Relaxed structures from a DFT study of Sn on Ge's site at the 90° Shockley partial in Ge (Fd-3m)

They can include metastable forms and reference structures, such as a clean host or a free molecule. Learned potentials proposed many of the starting structures, and made any amorphous part.

The defect in the dipole's cell (Ge575Sn, charge +2), relaxed in r2SCAN:
576
Lattice="19.6666 -19.7399 -0.006 21.9507 19.7399 -0.0039 0 0 16.0607" pbc="T T T"
Ge 24.1 -13.557 0.042
Ge 19.491 -12.736 0.04
Ge 26.37 -12.69 0.03
Ge 12.452 -10.278 0.036
Ge 19.457 -10.271 -0.006
Ge 14.79 -9.447 0
Ge 32.075 6.056 0.046
Ge 27.413 9.476 -0.006
Ge 22.749 10.286 -0.006
Ge 29.754 10.3 0.032
Ge 15.839 12.696 0.031
Ge 22.716 12.751 0.042
Ge 18.107 13.568 0.043
Ge 21.933 -16.853 0.105
Ge 17.286 -16.019 0.096
Ge 17.178 -13.555 0.051
Ge 7.801 -6.938 0.058
Ge 10.132 -6.037 0.052
Ge 10.12 -3.516 0.075
Ge 33.184 -3.042 0.098
Ge 5.279 -2.866 0.12
Ge 36.928 2.88 0.109
Ge 9.039 3.028 0.119
Ge 32.086 3.533 0.065
Ge 4.539 3.727 0.106
Ge 34.406 6.958 0.051
Ge 25.028 13.572 0.051
Ge 18.002 16.025 0.101
Ge 24.921 16.035 0.099
Ge 20.275 16.866 0.107
Ge 39.621 -0.41 0.201
Ge 2.585 0.424 0.208
Ge 4.939 -0.406 0.274
Ge 37.265 0.418 0.268
Ge 32.77 -0.659 0.513
Ge 9.484 0.651 0.552
Ge 30.411 -0.694 1.374
Ge 11.86 0.665 1.493
Ge 25.725 0.428 1.745
Ge 29.91 -3.049 1.833
Ge 16.442 -0.414 1.762
Ge 23.374 -0.399 1.807
Ge 18.8 0.413 1.821
Ge 29.774 -10.226 1.934
Ge 32.089 -7.095 1.929
Ge 25.227 -6.985 1.937
Ge 20.657 -6.163 1.939
Ge 27.529 -6.181 1.911
Ge 20.769 -3.697 1.895
Ge 27.59 -3.74 1.867
Ge 13.727 -3.628 1.9
Ge 16.128 -2.864 1.891
Ge 23.099 -2.857 1.882
Ge 19.1 2.867 1.886
Ge 26.08 2.879 1.892
Ge 12.307 3.046 1.863
Ge 21.431 3.709 1.894
Ge 28.48 3.678 1.886
Ge 14.62 3.751 1.874
Ge 14.681 6.192 1.919
Ge 21.548 6.175 1.942
Ge 28.54 6.155 1.944
Ge 16.981 6.995 1.939
Ge 23.876 7.001 1.95
Ge 10.12 7.099 1.938
Ge 12.434 10.231 1.941
Ge 22.952 -12.732 2.042
Ge 15.965 -10.268 2.012
Ge 22.912 -10.273 1.994
Ge 18.294 -9.454 1.996
Ge 11.289 -9.414 2.045
Ge 25.205 -9.433 1.98
Ge 18.328 -6.986 1.951
Ge 11.303 -6.907 2.047
Ge 34.363 -6.255 2.039
Ge 13.661 -6.112 1.96
Ge 7.847 6.256 2.05
Ge 30.906 6.935 2.039
Ge 17.004 9.443 1.984
Ge 30.92 9.442 2.041
Ge 23.912 9.469 1.997
Ge 19.295 10.285 1.996
Ge 26.24 10.289 2.01
Ge 19.256 12.745 2.045
Ge 18.474 -16.845 2.112
Ge 20.769 -16.019 2.104
Ge 13.665 -13.582 2.069
Ge 20.656 -13.559 2.054
Ge 15.99 -12.743 2.052
Ge 6.59 -6.141 2.072
Ge 34.304 -3.824 2.101
Ge 6.509 -3.666 2.113
Ge 36.522 -2.885 2.114
Ge 8.828 -2.766 2.122
Ge 33.376 2.779 2.111
Ge 5.686 2.897 2.124
Ge 35.696 3.68 2.101
Ge 7.91 3.824 2.115
Ge 26.216 12.762 2.053
Ge 21.551 13.572 2.055
Ge 21.439 16.033 2.107
Ge 23.733 16.86 2.115
Ge 1.47 -0.414 2.209
Ge 40.74 0.429 2.2
Ge 36.152 -0.431 2.302
Ge 6.05 0.444 2.305
Ge 8.429 -0.324 2.49
Ge 33.765 0.331 2.482
Sn 29.286 0.339 3.547
Ge 12.925 -0.313 3.574
Ge 26.763 -0.452 3.745
Ge 15.321 0.423 3.745
Ge 19.922 -0.416 3.836
Ge 22.272 0.429 3.834
Ge 28.628 -9.443 3.944
Ge 28.63 -7.023 3.924
Ge 30.947 -6.321 3.922
Ge 24.102 -6.159 3.939
Ge 30.948 -3.918 3.883
Ge 17.28 -3.695 3.905
Ge 24.2 -3.702 3.895
Ge 19.637 -2.873 3.9
Ge 26.512 -2.891 3.87
Ge 12.557 -2.762 3.899
Ge 15.67 2.869 3.874
Ge 22.566 2.886 3.899
Ge 29.68 2.916 3.909
Ge 17.987 3.694 3.896
Ge 24.924 3.714 3.9
Ge 11.258 3.93 3.896
Ge 18.096 6.156 3.943
Ge 11.261 6.331 3.934
Ge 13.578 7.031 3.931
Ge 26.37 -12.689 4.045
Ge 19.454 -10.274 4.009
Ge 26.336 -10.253 3.993
Ge 21.765 -9.451 3.996
Ge 14.795 -9.439 4.015
Ge 14.824 -6.957 3.972
Ge 21.794 -6.99 3.952
Ge 17.175 -6.162 3.954
Ge 25.033 6.182 3.954
Ge 20.405 6.994 3.952
Ge 27.385 6.985 3.968
Ge 13.58 9.45 3.951
Ge 20.439 9.459 3.999
Ge 27.415 9.468 4.014
Ge 15.872 10.26 3.996
Ge 22.75 10.286 4.01
Ge 29.755 10.298 4.049
Ge 15.839 12.696 4.049
Ge 21.933 -16.853 4.12
Ge 17.285 -16.019 4.111
Ge 17.177 -13.555 4.066
Ge 24.1 -13.556 4.057
Ge 19.49 -12.738 4.055
Ge 12.459 -10.265 4.052
Ge 7.801 -6.939 4.074
Ge 10.132 -6.038 4.068
Ge 10.12 -3.516 4.09
Ge 33.174 -3.029 4.121
Ge 5.28 -2.866 4.135
Ge 36.927 2.881 4.124
Ge 9.039 3.028 4.135
Ge 32.118 3.581 4.083
Ge 4.539 3.728 4.121
Ge 32.091 6.088 4.063
Ge 34.418 6.977 4.067
Ge 22.716 12.751 4.057
Ge 18.107 13.568 4.059
Ge 25.028 13.572 4.067
Ge 18.002 16.026 4.118
Ge 24.922 16.035 4.114
Ge 20.274 16.866 4.123
Ge 39.625 -0.409 4.214
Ge 2.585 0.424 4.223
Ge 4.939 -0.406 4.289
Ge 37.272 0.421 4.281
Ge 32.744 -0.656 4.58
Ge 9.484 0.651 4.568
Ge 11.86 0.665 5.508
Ge 30.4 -0.707 5.606
Ge 16.442 -0.414 5.776
Ge 23.377 -0.4 5.847
Ge 18.8 0.412 5.837
Ge 25.727 0.428 5.787
Ge 29.774 -10.225 5.949
Ge 32.087 -7.09 5.944
Ge 27.526 -6.185 5.928
Ge 20.77 -3.697 5.913
Ge 27.583 -3.745 5.89
Ge 13.727 -3.628 5.915
Ge 29.906 -3.071 5.888
Ge 16.128 -2.864 5.906
Ge 23.101 -2.858 5.9
Ge 19.1 2.867 5.901
Ge 26.077 2.879 5.899
Ge 12.307 3.046 5.878
Ge 21.431 3.709 5.91
Ge 28.474 3.681 5.924
Ge 14.619 3.751 5.889
Ge 14.681 6.191 5.934
Ge 15.967 -10.266 6.028
Ge 22.911 -10.274 6.009
Ge 18.295 -9.453 6.012
Ge 25.204 -9.435 5.996
Ge 18.329 -6.985 5.968
Ge 25.224 -6.988 5.953
Ge 20.658 -6.163 5.955
Ge 13.661 -6.112 5.975
Ge 21.548 6.175 5.957
Ge 28.54 6.156 5.985
Ge 16.981 6.994 5.955
Ge 23.876 7.001 5.965
Ge 10.12 7.1 5.952
Ge 17.004 9.442 6
Ge 23.913 9.469 6.013
Ge 12.433 10.234 5.954
Ge 19.295 10.285 6.011
Ge 26.24 10.288 6.026
Ge 18.474 -16.845 6.127
Ge 20.769 -16.019 6.119
Ge 13.668 -13.577 6.084
Ge 20.655 -13.559 6.069
Ge 15.993 -12.741 6.068
Ge 22.951 -12.733 6.058
Ge 11.289 -9.414 6.061
Ge 11.303 -6.907 6.064
Ge 34.361 -6.25 6.055
Ge 6.59 -6.141 6.087
Ge 34.298 -3.818 6.12
Ge 6.51 -3.666 6.128
Ge 36.52 -2.883 6.129
Ge 8.828 -2.766 6.138
Ge 33.384 2.79 6.132
Ge 5.686 2.897 6.139
Ge 35.703 3.686 6.119
Ge 7.91 3.825 6.13
Ge 7.847 6.257 6.065
Ge 30.905 6.936 6.06
Ge 30.92 9.443 6.06
Ge 19.257 12.745 6.06
Ge 26.216 12.762 6.068
Ge 21.551 13.572 6.071
Ge 21.439 16.033 6.122
Ge 23.733 16.86 6.13
Ge 1.47 -0.413 6.225
Ge 40.74 0.429 6.216
Ge 36.172 -0.426 6.318
Ge 6.05 0.445 6.32
Ge 8.429 -0.324 6.505
Ge 33.797 0.347 6.5
Ge 12.925 -0.313 7.589
Ge 29.28 0.324 7.609
Ge 26.878 -0.413 7.754
Ge 15.322 0.423 7.76
Ge 28.628 -7.028 7.941
Ge 30.949 -6.341 7.948
Ge 30.951 -3.945 7.918
Ge 17.278 -3.697 7.921
Ge 24.216 -3.684 7.911
Ge 19.635 -2.874 7.916
Ge 26.534 -2.86 7.888
Ge 12.557 -2.762 7.915
Ge 19.915 -0.417 7.855
Ge 22.261 0.43 7.856
Ge 29.65 2.779 7.907
Ge 15.67 2.869 7.889
Ge 22.567 2.886 7.915
Ge 17.987 3.693 7.911
Ge 24.927 3.712 7.914
Ge 11.258 3.93 7.91
Ge 11.261 6.332 7.949
Ge 13.578 7.032 7.945
Ge 19.457 -10.271 8.025
Ge 26.335 -10.256 8.009
Ge 14.791 -9.446 8.031
Ge 21.769 -9.446 8.011
Ge 28.627 -9.447 7.959
Ge 14.821 -6.962 7.988
Ge 21.801 -6.982 7.968
Ge 17.173 -6.165 7.97
Ge 24.111 -6.146 7.955
Ge 18.096 6.155 7.958
Ge 25.032 6.181 7.969
Ge 20.405 6.994 7.967
Ge 27.38 6.996 7.992
Ge 13.58 9.452 7.964
Ge 20.44 9.459 8.014
Ge 27.413 9.476 8.034
Ge 15.872 10.261 8.01
Ge 22.75 10.286 8.025
Ge 21.933 -16.853 8.136
Ge 17.288 -16.017 8.127
Ge 17.18 -13.554 8.082
Ge 24.1 -13.557 8.072
Ge 19.492 -12.736 8.071
Ge 26.369 -12.691 8.061
Ge 12.452 -10.277 8.067
Ge 7.801 -6.938 8.09
Ge 10.132 -6.037 8.084
Ge 10.12 -3.516 8.106
Ge 33.164 -3.021 8.135
Ge 5.28 -2.866 8.15
Ge 36.931 2.882 8.141
Ge 9.038 3.029 8.15
Ge 32.088 3.536 8.099
Ge 4.539 3.727 8.136
Ge 32.076 6.058 8.078
Ge 34.407 6.959 8.082
Ge 29.754 10.3 8.066
Ge 15.839 12.697 8.063
Ge 22.717 12.751 8.072
Ge 18.107 13.568 8.073
Ge 25.028 13.572 8.082
Ge 18.002 16.025 8.131
Ge 24.922 16.035 8.129
Ge 20.275 16.866 8.138
Ge 39.63 -0.409 8.233
Ge 2.586 0.424 8.238
Ge 4.939 -0.406 8.304
Ge 37.279 0.422 8.302
Ge 32.722 -0.639 8.567
Ge 9.483 0.651 8.582
Ge 30.346 -0.654 9.53
Ge 11.859 0.666 9.522
Ge 16.44 -0.414 9.793
Ge 23.396 -0.4 9.85
Ge 25.756 0.427 9.786
Ge 27.528 -6.183 9.943
Ge 20.772 -3.696 9.928
Ge 27.587 -3.742 9.904
Ge 13.726 -3.629 9.931
Ge 29.902 -3.038 9.889
Ge 16.127 -2.865 9.922
Ge 23.104 -2.856 9.915
Ge 18.797 0.413 9.855
Ge 19.1 2.867 9.917
Ge 26.076 2.877 9.917
Ge 12.307 3.046 9.893
Ge 28.478 3.645 9.923
Ge 21.432 3.71 9.925
Ge 14.619 3.751 9.904
Ge 14.681 6.191 9.948
Ge 15.966 -10.268 10.043
Ge 22.913 -10.272 10.025
Ge 29.775 -10.227 9.965
Ge 18.295 -9.453 10.027
Ge 25.205 -9.433 10.011
Ge 32.091 -7.102 9.965
Ge 18.33 -6.985 9.983
Ge 25.227 -6.985 9.969
Ge 20.659 -6.162 9.97
Ge 13.659 -6.114 9.991
Ge 28.545 6.131 9.987
Ge 21.547 6.175 9.973
Ge 16.981 6.994 9.969
Ge 23.875 7.001 9.981
Ge 10.12 7.098 9.968
Ge 17.005 9.441 10.013
Ge 23.912 9.469 10.029
Ge 12.436 10.225 9.973
Ge 19.295 10.284 10.025
Ge 26.238 10.292 10.044
Ge 18.476 -16.844 10.143
Ge 20.771 -16.018 10.135
Ge 13.665 -13.583 10.099
Ge 20.657 -13.558 10.085
Ge 15.991 -12.743 10.083
Ge 22.952 -12.732 10.073
Ge 11.287 -9.418 10.076
Ge 11.302 -6.91 10.079
Ge 34.361 -6.248 10.068
Ge 6.59 -6.14 10.103
Ge 34.297 -3.814 10.13
Ge 6.509 -3.665 10.144
Ge 36.521 -2.886 10.143
Ge 33.379 2.777 10.145
Ge 35.698 3.681 10.133
Ge 7.91 3.824 10.146
Ge 7.847 6.256 10.08
Ge 30.903 6.927 10.073
Ge 30.919 9.437 10.074
Ge 19.258 12.744 10.074
Ge 26.215 12.764 10.086
Ge 21.552 13.572 10.085
Ge 21.441 16.033 10.136
Ge 23.734 16.861 10.145
Ge 8.828 -2.765 10.153
Ge 1.473 -0.413 10.241
Ge 40.745 0.43 10.232
Ge 5.686 2.897 10.155
Ge 36.161 -0.432 10.328
Ge 6.05 0.444 10.336
Ge 8.429 -0.324 10.521
Ge 33.779 0.333 10.505
Ge 12.922 -0.313 11.604
Ge 29.274 0.325 11.594
Ge 26.876 -0.411 11.77
Ge 15.317 0.423 11.774
Ge 30.949 -3.925 11.92
Ge 17.278 -3.697 11.935
Ge 24.218 -3.682 11.926
Ge 19.637 -2.874 11.93
Ge 26.537 -2.859 11.902
Ge 12.556 -2.763 11.93
Ge 19.923 -0.416 11.866
Ge 22.276 0.429 11.864
Ge 29.646 2.776 11.923
Ge 15.669 2.869 11.904
Ge 22.567 2.886 11.93
Ge 17.987 3.694 11.926
Ge 24.925 3.711 11.93
Ge 11.257 3.929 11.926
Ge 19.457 -10.271 12.04
Ge 26.336 -10.254 12.023
Ge 14.79 -9.447 12.046
Ge 21.769 -9.446 12.026
Ge 28.628 -9.445 11.974
Ge 14.821 -6.962 12.003
Ge 21.802 -6.981 11.983
Ge 28.629 -7.025 11.955
Ge 30.947 -6.327 11.955
Ge 17.173 -6.165 11.985
Ge 24.112 -6.145 11.97
Ge 18.095 6.156 11.973
Ge 25.032 6.179 11.984
Ge 11.261 6.33 11.964
Ge 13.58 7.026 11.961
Ge 20.403 6.995 11.983
Ge 27.384 6.98 11.998
Ge 13.583 9.444 11.981
Ge 20.438 9.46 12.029
Ge 27.415 9.465 12.044
Ge 15.873 10.259 12.023
Ge 22.749 10.286 12.04
Ge 17.287 -16.018 12.141
Ge 17.179 -13.554 12.096
Ge 24.1 -13.557 12.088
Ge 19.492 -12.736 12.086
Ge 26.37 -12.69 12.076
Ge 12.452 -10.279 12.082
Ge 7.8 -6.94 12.105
Ge 10.131 -6.039 12.099
Ge 10.119 -3.517 12.121
Ge 32.086 3.531 12.111
Ge 32.074 6.054 12.092
Ge 34.405 6.957 12.097
Ge 29.754 10.296 12.08
Ge 15.841 12.695 12.073
Ge 22.716 12.751 12.088
Ge 18.109 13.566 12.088
Ge 25.026 13.575 12.097
Ge 18.005 16.024 12.144
Ge 24.921 16.037 12.145
Ge 21.933 -16.853 12.151
Ge 33.169 -3.022 12.151
Ge 5.279 -2.866 12.165
Ge 39.628 -0.41 12.244
Ge 36.929 2.88 12.154
Ge 9.038 3.028 12.165
Ge 4.54 3.727 12.152
Ge 20.277 16.866 12.151
Ge 4.939 -0.406 12.321
Ge 2.586 0.424 12.255
Ge 37.276 0.42 12.309
Ge 32.724 -0.642 12.579
Ge 9.483 0.651 12.599
Ge 30.344 -0.655 13.511
Ge 11.859 0.665 13.539
Ge 16.439 -0.414 13.804
Ge 25.757 0.427 13.804
Ge 20.772 -3.696 13.942
Ge 27.59 -3.741 13.918
Ge 13.726 -3.629 13.945
Ge 29.905 -3.038 13.902
Ge 16.126 -2.865 13.936
Ge 23.104 -2.855 13.929
Ge 23.396 -0.4 13.866
Ge 18.795 0.413 13.863
Ge 19.1 2.867 13.931
Ge 26.077 2.877 13.933
Ge 12.307 3.046 13.909
Ge 28.478 3.647 13.94
Ge 21.431 3.71 13.939
Ge 14.62 3.75 13.92
Ge 22.913 -10.272 14.039
Ge 29.775 -10.227 13.979
Ge 18.295 -9.453 14.042
Ge 25.205 -9.433 14.025
Ge 32.092 -7.101 13.968
Ge 18.33 -6.985 13.998
Ge 25.227 -6.985 13.983
Ge 20.659 -6.162 13.985
Ge 27.529 -6.182 13.958
Ge 13.659 -6.114 14.005
Ge 28.544 6.133 14.002
Ge 14.681 6.19 13.966
Ge 21.547 6.175 13.986
Ge 16.981 6.995 13.985
Ge 23.875 7 13.995
Ge 10.12 7.098 13.983
Ge 17.004 9.442 14.029
Ge 23.912 9.469 14.043
Ge 12.436 10.226 13.983
Ge 19.295 10.285 14.041
Ge 20.769 -16.019 14.15
Ge 13.665 -13.582 14.114
Ge 20.656 -13.559 14.1
Ge 15.991 -12.743 14.098
Ge 22.952 -12.732 14.088
Ge 15.966 -10.268 14.058
Ge 11.287 -9.419 14.091
Ge 11.302 -6.91 14.093
Ge 34.365 -6.257 14.079
Ge 6.59 -6.14 14.117
Ge 34.307 -3.826 14.138
Ge 35.699 3.682 14.147
Ge 7.848 6.256 14.095
Ge 30.903 6.927 14.087
Ge 30.919 9.436 14.088
Ge 26.238 10.292 14.052
Ge 19.257 12.745 14.091
Ge 26.215 12.764 14.097
Ge 21.551 13.572 14.101
Ge 18.474 -16.845 14.158
Ge 6.509 -3.666 14.159
Ge 36.525 -2.888 14.155
Ge 8.828 -2.766 14.168
Ge 40.738 0.429 14.247
Ge 33.38 2.779 14.159
Ge 5.686 2.897 14.17
Ge 7.91 3.824 14.161
Ge 21.439 16.033 14.152
Ge 23.733 16.861 14.161
Ge 1.469 -0.413 14.256
Ge 36.167 -0.433 14.338
Ge 6.05 0.445 14.351
Ge 8.429 -0.325 14.536
Ge 33.792 0.336 14.507
Ge 12.925 -0.313 15.619
Ge 29.279 0.325 15.579
Ge 26.878 -0.413 15.787
Ge 15.322 0.423 15.79
Ge 30.962 -3.943 15.923
Ge 17.277 -3.697 15.95
Ge 24.216 -3.683 15.941
Ge 19.634 -2.874 15.944
Ge 26.534 -2.86 15.915
Ge 12.557 -2.762 15.945
Ge 19.912 -0.416 15.876
Ge 22.258 0.431 15.87
Ge 29.649 2.775 15.939
Ge 15.67 2.869 15.92
Ge 22.567 2.886 15.945
Ge 17.987 3.694 15.941
Ge 24.928 3.711 15.947
Ge 11.258 3.93 15.941
Ge 26.336 -10.255 16.038
Ge 21.769 -9.446 16.041
Ge 28.628 -9.446 15.989
Ge 14.82 -6.962 16.017
Ge 21.801 -6.982 15.998
Ge 28.63 -7.026 15.969
Ge 30.952 -6.34 15.963
Ge 17.172 -6.165 15.999
Ge 24.112 -6.146 15.985
Ge 18.096 6.156 15.989
Ge 25.032 6.181 15.999
Ge 11.261 6.331 15.979
Ge 13.578 7.031 15.976
Ge 20.405 6.994 15.998
Ge 27.379 6.995 16.005
Ge 13.58 9.45 15.996
Ge 20.439 9.459 16.045
Ge 15.872 10.26 16.04
